Relaxed surfaces of HfZr2Ni4Sb4 (I-42m)

Miller indices refer to the conventional cell with roughly a = 6.1 Å, c = 12.1 Å. A slab's termination, or an adsorbate's site, needn't be the most stable one. Unless it was free, the lattice is the bulk crystal's, which may come from another functional.

A (110) slab (2 Hf, 8 Ni, 8 Sb and 4 Zr atoms), relaxed in RPBE:
22
Lattice="7.474 0 0 -2.4171 7.0723 0 0 0 23.6942" pbc="T T F"
Sb 3.789 5.51 7.408
Ni -1.167 6.141 7.671
Zr 5.931 3.7 7.857
Sb 4.887 1.746 9.624
Sb 0.286 5.227 9.637
Ni -0.062 2.604 9.732
Ni 2.669 6.223 9.708
Hf 5.067 7.013 9.711
Sb 1.326 1.729 11.797
Zr -1.16 3.493 11.832
Ni -1.111 6.119 11.773
Ni 3.835 2.583 11.921
Sb 3.854 5.265 11.897
Zr 1.368 7.029 11.862
Ni 0.14 2.687 13.986
Hf 2.539 3.477 13.984
Ni 2.466 6.141 13.962
Sb 5.232 1.69 14.057
Sb -0.059 5.282 14.07
Zr 3.403 0.164 15.837
Ni 3.778 2.604 16.023
Sb 1.261 1.974 16.286

A (110) slab with C added as an adsorbate (1 C, 2 Hf, 8 Ni, 8 Sb and 4 Zr atoms), relaxed in RPBE with the first 13 atoms held:
23
Lattice="7.474 0 0 -2.4171 7.0723 0 0 0 23.6942" pbc="T T F"
Sb 3.789 5.51 6.158
Ni -1.167 6.141 6.421
Zr 5.931 3.7 6.607
Sb 4.887 1.746 8.374
Sb 0.286 5.227 8.387
Ni -0.062 2.604 8.482
Ni 2.669 6.223 8.458
Hf 5.067 7.013 8.461
Sb 1.326 1.729 10.547
Ni -1.111 6.119 10.523
Zr -1.16 3.493 10.582
Sb 3.854 5.265 10.647
Zr 1.368 7.029 10.612
Ni 3.866 2.563 10.679
Hf 2.488 3.551 12.633
Ni 2.533 6.103 12.737
Ni 0.023 2.802 12.825
Sb -0.142 5.388 12.793
Sb 5.088 1.718 12.992
C 2.825 4.888 14.57
Ni 3.714 3.196 14.711
Zr 1.515 6.464 14.89
Sb 1.058 3.499 15.249

A (110) slab with C added as an adsorbate (1 C, 2 Hf, 8 Ni, 8 Sb and 4 Zr atoms), relaxed in RPBE with the first 13 atoms held:
23
Lattice="7.474 0 0 -2.4171 7.0723 0 0 0 23.6942" pbc="T T F"
Sb 3.789 5.51 6.158
Ni -1.167 6.141 6.421
Zr 5.931 3.7 6.607
Sb 4.887 1.746 8.374
Sb 0.286 5.227 8.387
Ni -0.062 2.604 8.482
Ni 2.669 6.223 8.458
Hf 5.067 7.013 8.461
Sb 1.326 1.729 10.547
Ni -1.111 6.119 10.523
Zr -1.16 3.493 10.582
Sb 3.854 5.265 10.647
Zr 1.368 7.029 10.612
Ni 3.834 2.577 10.679
Ni 0.137 2.722 12.731
Sb 5.204 1.68 12.764
Hf 2.589 3.42 12.842
Sb -0.13 5.324 12.836
Ni 2.591 6.054 12.779
Zr 3.459 0.245 14.527
C 2.113 5.47 14.524
Sb 1.117 2.067 15.099
Ni 2.754 3.985 15.274

A (110) slab (2 Hf, 8 Ni, 8 Sb and 4 Zr atoms), relaxed in RPBE with the first 13 atoms held:
22
Lattice="7.474 0 0 -2.4171 7.0723 0 0 0 23.6942" pbc="T T F"
Sb 3.789 5.51 6.158
Ni -1.167 6.141 6.421
Zr 5.931 3.7 6.607
Sb 4.887 1.746 8.374
Sb 0.286 5.227 8.387
Ni -0.062 2.604 8.482
Ni 2.669 6.223 8.458
Hf 5.067 7.013 8.461
Sb 1.326 1.729 10.547
Ni -1.111 6.119 10.523
Zr -1.16 3.493 10.582
Sb 3.854 5.265 10.647
Zr 1.368 7.029 10.612
Ni 3.856 2.566 10.646
Ni 2.495 6.081 12.725
Sb 5.267 1.65 12.787
Ni 0.174 2.787 12.766
Hf 2.675 3.385 12.784
Sb -0.263 5.41 12.826
Zr 3.458 0.27 14.505
Ni 1.381 4.67 14.535
Sb 1.405 2.196 15.157
